Relaxed crystal structures

Sr2ScO3Cl (P4/nmm), relaxed in r2SCAN:
{"group": "P4/nmm", "origin": 2, "cell": {"a": 4.08, "c": 14.12}, "sites": [["Sr", "2c", 0.25, 0.25, 0.0958], ["Sr", "2c", 0.25, 0.25, 0.3473], ["Sc", "2c", 0.25, 0.25, 0.7863], ["O", "2c", 0.25, 0.25, 0.926], ["O", "4f", 0.75, 0.25, 0.2366], ["Cl", "2c", 0.25, 0.25, 0.5752]]}

SrLaScO4 (Cmc21), relaxed in r2SCAN:
{"group": "Cmc2_1", "cell": {"a": 5.687, "b": 12.432, "c": 5.842}, "sites": [["Sc", "4a", 0, 0.2463, 0], ["La", "4a", 0, 0.6084, 0.0125], ["Sr", "4a", 0, 0.8949, 0.9838], ["O", "4a", 0, 0.4275, 0.9169], ["O", "4a", 0, 0.0832, 0.0576], ["O", "8b", 0.2463, 0.2705, 0.2523]]}

NaScHfO4 (Cmc21), relaxed in r2SCAN:
{"group": "Cmc2_1", "cell": {"a": 3.125, "b": 10.284, "c": 10.539}, "sites": [["Na", "4a", 0, 0.3905, 0.25], ["Sc", "4a", 0, 0.1368, 0.0841], ["Hf", "4a", 0, 0.1321, 0.4298], ["O", "4a", 0, 0.0578, 0.257], ["O", "4a", 0, 0.2379, 0.6081], ["O", "4a", 0, 0.2422, 0.8986], ["O", "4a", 0, 0.4964, 1.0035]]}

NaScHfO4 (Amm2), relaxed in r2SCAN:
{"group": "Amm2", "cell": {"a": 10.535, "b": 3.127, "c": 10.29}, "sites": [["Na", "2a", 0, 0, 0.39], ["Na", "2b", 0.5, 0, 0.6086], ["Sc", "4c", 0.1679, 0, 0.1345], ["Hf", "4c", 0.3225, 0, 0.8656], ["O", "2a", 0, 0, 0.0558], ["O", "2b", 0.5, 0, 0.9398], ["O", "4c", 0.3579, 0, 0.2417], ["O", "4c", 0.148, 0, 0.7619], ["O", "4c", 0.2543, 0, 0.4957]]}

BaLuScO4 (Cmcm), relaxed in r2SCAN:
{"group": "Cmcm", "cell": {"a": 3.999, "b": 17.104, "c": 5.819}, "sites": [["Ba", "4c", 0, 0.4197, 0.25], ["Lu", "4c", 0, 0.7259, 0.25], ["Sc", "4c", 0, 0.0848, 0.25], ["O", "4a", 0, 0, 0], ["O", "4c", 0, 0.5957, 0.25], ["O", "8f", 0, 0.1875, 0.0181]]}

SrLuScO4 (Cmcm), relaxed in r2SCAN:
{"group": "Cmcm", "cell": {"a": 3.962, "b": 17.016, "c": 5.709}, "sites": [["Sr", "4c", 0, 0.429, 0.25], ["Lu", "4c", 0, 0.7255, 0.25], ["Sc", "4c", 0, 0.0858, 0.25], ["O", "4a", 0, 0, 0], ["O", "4c", 0, 0.5927, 0.25], ["O", "8f", 0, 0.1865, 0.0158]]}

BaLaScO4 (Cmcm), relaxed in r2SCAN:
{"group": "Cmcm", "cell": {"a": 4.088, "b": 17.71, "c": 6.041}, "sites": [["Ba", "4c", 0, 0.4257, 0.25], ["La", "4c", 0, 0.7237, 0.25], ["Sc", "4c", 0, 0.08, 0.25], ["O", "4a", 0, 0, 0], ["O", "4c", 0, 0.5855, 0.25], ["O", "8f", 0, 0.1799, 0.0197]]}

BaLuScO4 (C2/m), relaxed in PBEsol:
{"group": "C2/m", "cell": {"a": 16.963, "b": 3.998, "c": 5.797, "beta": 90.71}, "sites": [["Ba", "4i", 0.4212, 0, 0.2496], ["Lu", "4i", 0.273, 0, 0.7606], ["Sc", "4i", 0.0855, 0, 0.2579], ["O", "2a", 0, 0, 0], ["O", "2c", 0, 0, 0.5], ["O", "4i", 0.1793, 0, 0.5177], ["O", "4i", 0.1957, 0, 0.0551], ["O", "4i", 0.4041, 0, 0.7571]]}

BaLuScO4 (C2/m), relaxed in r2SCAN:
{"group": "C2/m", "cell": {"a": 17.058, "b": 4.015, "c": 5.836, "beta": 90.82}, "sites": [["Ba", "4i", 0.4202, 0, 0.2488], ["Lu", "4i", 0.2732, 0, 0.7599], ["Sc", "4i", 0.0852, 0, 0.258], ["O", "2a", 0, 0, 0], ["O", "2c", 0, 0, 0.5], ["O", "4i", 0.1805, 0, 0.5145], ["O", "4i", 0.1947, 0, 0.0511], ["O", "4i", 0.4037, 0, 0.755]]}

BaLaScO4 (P21), relaxed in r2SCAN:
{"group": "P2_1", "cell": {"a": 5.855, "b": 5.814, "c": 7.018, "beta": 112.86}, "sites": [["Sc", "2a", 0.2436, 0, 0.5003], ["La", "2a", 0.5675, 0.0091, 0.2163], ["Ba", "2a", 0.8935, 0.9956, 0.7928], ["O", "2a", 0.4149, 0.9182, 0.8503], ["O", "2a", 0.148, 0.0264, 0.1816], ["O", "2a", 0.523, 0.2363, 0.5181], ["O", "2a", 0.0553, 0.2832, 0.5463]]}

CaLuScO4 (Cmc21), relaxed in PBEsol:
{"group": "Cmc2_1", "cell": {"a": 3.158, "b": 10.454, "c": 10.502}, "sites": [["Ca", "4a", 0, 0.3879, 0.247], ["Sc", "4a", 0, 0.1311, 0.0753], ["Lu", "4a", 0, 0.135, 0.4288], ["O", "4a", 0, 0.043, 0.2468], ["O", "4a", 0, 0.2418, 0.6149], ["O", "4a", 0, 0.2252, 0.8914], ["O", "4a", 0, 0.4987, 0.0075]]}

CaLuScO4 (Pmc21), relaxed in r2SCAN:
{"group": "Pmc2_1", "cell": {"a": 3.243, "b": 5.602, "c": 9.61}, "sites": [["Sc", "2a", 0, 0.7506, 0], ["Lu", "2b", 0.5, 0.8186, 0.3276], ["Ca", "2b", 0.5, 0.6804, 0.6782], ["O", "2b", 0.5, 0.9908, 0.0354], ["O", "2b", 0.5, 0.5062, 0.955], ["O", "2a", 0, 0.0931, 0.302], ["O", "2a", 0, 0.3735, 0.7068]]}
